Relaxed structures: Fm-3m HfO2(110) on F-43m ScNiSb(110)

3 cells of HfO2(110) on 2 of ScNiSb(110), with [1-1-2] along [001]; the film is strained by −1.7% and −1.7% in the plane and +1.7% along its normal. The learned potential PET-MAD placed the film on the substrate, for up to three pairs of terminations. DFT then relaxed up to 6 Å on each side of the interface, with the rest of the substrate held and the rest of the film rigid, and the same atoms of each slab alone.

The interface (33 Hf, 22 Ni, 66 O, 22 Sb and 22 Sc atoms), relaxed in r2SCAN+rVV10:
165
Lattice="0 6.0657 0 -8.5783 0 0 0 0 56" pbc="T T F"
Sb -4.289 3.015 6.731
Sb 0 3.015 6.731
Sc -4.288 6.031 6.934
Sc 0.001 6.031 6.934
Ni -6.434 4.454 7.034
Ni -2.145 4.454 7.034
Sb -6.434 0.01 9.013
Sb -2.145 0.01 9.013
Ni -4.289 1.508 9.028
Ni 0 1.508 9.028
Sc -6.431 3.027 8.984
Sc -2.142 3.027 8.984
Sc -8.576 0.001 11.148
Sc -4.287 0.001 11.148
Sb -4.29 3.034 11.147
Sb -0.001 3.034 11.147
Ni -6.434 4.547 11.149
Ni -2.145 4.547 11.149
Sb -6.434 0 13.275
Sb -2.145 0 13.275
Ni -4.289 1.516 13.275
Ni 0 1.516 13.275
Sc -6.434 3.033 13.275
Sc -2.145 3.033 13.275
Sc -4.289 0 15.419
Sc 0 0 15.419
Sb -4.289 3.033 15.419
Sb 0 3.033 15.419
Ni -6.434 4.549 15.419
Ni -2.145 4.549 15.419
Sb -6.434 0 17.564
Sb -2.145 0 17.564
Ni -4.289 1.516 17.564
Ni 0 1.516 17.564
Sc -6.434 3.033 17.564
Sc -2.145 3.033 17.564
Sc -4.289 0 19.708
Sc 0 0 19.708
Sb -4.289 3.033 19.708
Sb 0 3.033 19.708
Ni -6.434 4.549 19.708
Ni -2.145 4.549 19.708
Sb -6.434 0 21.853
Sb -2.145 0 21.853
Ni -4.289 1.516 21.853
Ni 0 1.516 21.853
Sc -6.434 3.033 21.853
Sc -2.145 3.033 21.853
Sb -8.572 3.024 23.994
Sb -4.301 3.012 24.005
Ni -6.431 4.54 24.017
Ni -2.151 4.531 23.953
Sc -8.555 6.05 24.011
Sc -4.316 6.049 23.994
Sb -2.187 6.03 26.037
Ni -8.563 1.47 26.116
Sc -2.145 2.979 26.115
Ni -4.292 1.474 26.155
Sc -6.458 3.023 26.18
Sb -6.389 0.004 26.252
Ni -2.169 4.433 28.043
Sc -0.157 6.02 28.191
Sb -4.311 3.025 28.252
Sb -0.058 2.98 28.341
Ni -6.51 4.487 28.313
Sc -4.061 0.01 28.567
O -1.954 0.09 29.183
O -4.099 0.285 30.777
Hf -7.495 3.962 30.999
O -5.453 4.189 31.022
Hf -2.014 0.346 31.148
O -6.814 2.031 31.133
Hf -4.661 2.273 31.194
O -2.537 2.347 31.208
O -0.836 4.685 31.255
Hf -4.817 5.248 32.635
O -6.998 5.372 32.615
O -0.891 1.088 32.747
Hf -1.761 3.466 32.749
O -2.721 5.385 32.837
O -8.234 3.24 32.93
O -4.022 3.308 32.9
O -5.246 1.189 32.967
Hf -7.403 1.345 33.006
O -2.319 2.463 34.578
O -1.01 4.502 34.621
O -5.35 4.598 34.586
O -8.072 0.399 34.747
Hf -1.742 0.372 34.67
Hf -4.523 2.33 34.711
O -6.654 2.431 34.679
Hf -7.478 4.41 34.673
O -3.763 0.469 34.859
O -1.03 1.345 36.493
Hf -7.456 1.356 36.494
O -5.303 1.366 36.493
O -8.163 3.388 36.493
O -3.889 3.367 36.493
Hf -1.737 3.378 36.494
O -6.748 5.389 36.493
Hf -4.597 5.4 36.494
O -2.444 5.41 36.493
O -3.889 0.334 38.305
Hf -1.737 0.345 38.305
O -8.163 0.355 38.305
O -6.748 2.356 38.305
Hf -4.597 2.367 38.305
O -2.444 2.377 38.305
Hf -7.456 4.389 38.305
O -5.303 4.399 38.305
O -1.03 4.378 38.305
O -1.03 1.345 40.116
Hf -7.456 1.356 40.117
O -5.303 1.366 40.116
O -8.163 3.388 40.116
O -3.889 3.367 40.116
Hf -1.737 3.378 40.117
O -6.748 5.389 40.116
Hf -4.597 5.4 40.117
O -2.444 5.41 40.116
O -3.889 0.334 41.928
Hf -1.737 0.345 41.928
O -8.163 0.355 41.928
O -6.748 2.356 41.928
Hf -4.597 2.367 41.928
O -2.444 2.377 41.928
Hf -7.456 4.389 41.928
O -5.303 4.399 41.928
O -1.03 4.378 41.928
O -1.03 1.345 43.739
Hf -7.456 1.356 43.74
O -5.303 1.366 43.739
O -8.163 3.388 43.739
O -3.889 3.367 43.739
Hf -1.737 3.378 43.74
O -6.748 5.389 43.739
Hf -4.597 5.4 43.74
O -2.444 5.41 43.739
Hf -1.737 0.348 45.484
Hf -4.597 2.37 45.484
Hf -7.456 4.392 45.484
O -3.88 0.346 45.552
O -8.154 0.367 45.554
O -6.739 2.368 45.552
O -2.435 2.389 45.554
O -5.295 4.41 45.554
O -1.021 4.39 45.552
O -5.316 1.346 47.361
O -1.031 1.341 47.358
O -8.176 3.368 47.361
O -3.891 3.363 47.358
O -6.75 5.385 47.358
O -2.457 5.39 47.361
Hf -7.459 1.349 47.528
Hf -1.74 3.371 47.528
Hf -4.6 5.393 47.528
Hf -1.743 0.338 48.96
Hf -4.602 2.36 48.96
Hf -7.462 4.382 48.96
O -8.189 0.318 49.213
O -3.866 0.364 49.222
O -2.47 2.34 49.213
O -6.725 2.386 49.222
O -5.33 4.362 49.213
O -1.006 4.408 49.222

The strained slab of Fm-3m HfO2(110) alone (33 Hf and 66 O atoms), relaxed in r2SCAN+rVV10:
99
Lattice="0 6.0657 0 -8.5783 0 0 0 0 32" pbc="T T F"
O -8.379 0.003 6.911
O -4.05 0.059 6.851
O -2.66 2.025 6.912
O -6.909 2.081 6.851
O -5.519 4.047 6.912
O -1.19 4.103 6.852
Hf -4.819 2.004 7.167
Hf -7.678 4.026 7.167
Hf -1.96 6.048 7.167
Hf -7.655 1.026 8.525
Hf -1.936 3.048 8.527
Hf -4.796 5.07 8.526
O -5.552 0.967 8.752
O -1.262 0.969 8.768
O -8.412 2.988 8.751
O -4.121 2.991 8.768
O -6.981 5.013 8.768
O -2.693 5.011 8.751
O -8.068 0.442 10.572
O -2.349 2.463 10.573
O -5.209 4.486 10.572
Hf -1.753 0.275 10.716
O -3.789 0.427 10.683
Hf -4.612 2.296 10.716
O -6.649 2.449 10.684
Hf -7.472 4.319 10.716
O -0.93 4.471 10.683
Hf -7.486 1.267 12.444
O -5.333 1.277 12.443
O -1.06 1.256 12.443
O -8.192 3.299 12.443
O -3.919 3.278 12.443
Hf -1.767 3.289 12.444
O -6.778 5.3 12.443
Hf -4.626 5.311 12.444
O -2.474 5.321 12.443
O -3.919 0.245 14.255
O -8.192 0.266 14.255
Hf -1.767 0.256 14.255
O -6.778 2.267 14.255
Hf -4.626 2.278 14.255
O -2.474 2.288 14.255
Hf -7.486 4.3 14.255
O -5.333 4.309 14.255
O -1.06 4.289 14.255
Hf -7.486 1.267 16.067
O -5.333 1.277 16.066
O -1.06 1.256 16.066
O -8.192 3.299 16.066
O -3.919 3.278 16.066
Hf -1.767 3.289 16.067
O -6.778 5.3 16.066
Hf -4.626 5.311 16.067
O -2.474 5.321 16.066
O -3.919 0.245 17.878
O -8.192 0.266 17.878
Hf -1.767 0.256 17.878
O -6.778 2.267 17.878
Hf -4.626 2.278 17.878
O -2.474 2.288 17.878
Hf -7.486 4.3 17.878
O -5.333 4.309 17.878
O -1.06 4.289 17.878
Hf -7.486 1.267 19.69
O -5.333 1.277 19.689
O -1.06 1.256 19.689
O -8.192 3.299 19.689
O -3.919 3.278 19.689
Hf -1.767 3.289 19.69
O -6.778 5.3 19.689
Hf -4.626 5.311 19.69
O -2.474 5.321 19.689
Hf -1.767 0.259 21.434
Hf -4.627 2.281 21.434
Hf -7.486 4.303 21.434
O -8.184 0.277 21.504
O -3.91 0.257 21.502
O -6.769 2.279 21.502
O -2.465 2.299 21.504
O -5.324 4.321 21.504
O -1.05 4.301 21.502
O -5.346 1.256 23.311
O -1.061 1.251 23.308
O -8.206 3.279 23.311
O -3.921 3.273 23.308
O -6.78 5.295 23.308
O -2.487 5.3 23.311
Hf -7.489 1.259 23.478
Hf -1.77 3.281 23.478
Hf -4.629 5.303 23.478
Hf -1.772 0.248 24.91
Hf -4.632 2.27 24.91
Hf -7.491 4.292 24.91
O -8.219 0.228 25.164
O -3.895 0.274 25.172
O -6.755 2.296 25.172
O -2.5 2.25 25.164
O -5.359 4.272 25.164
O -1.036 4.318 25.172
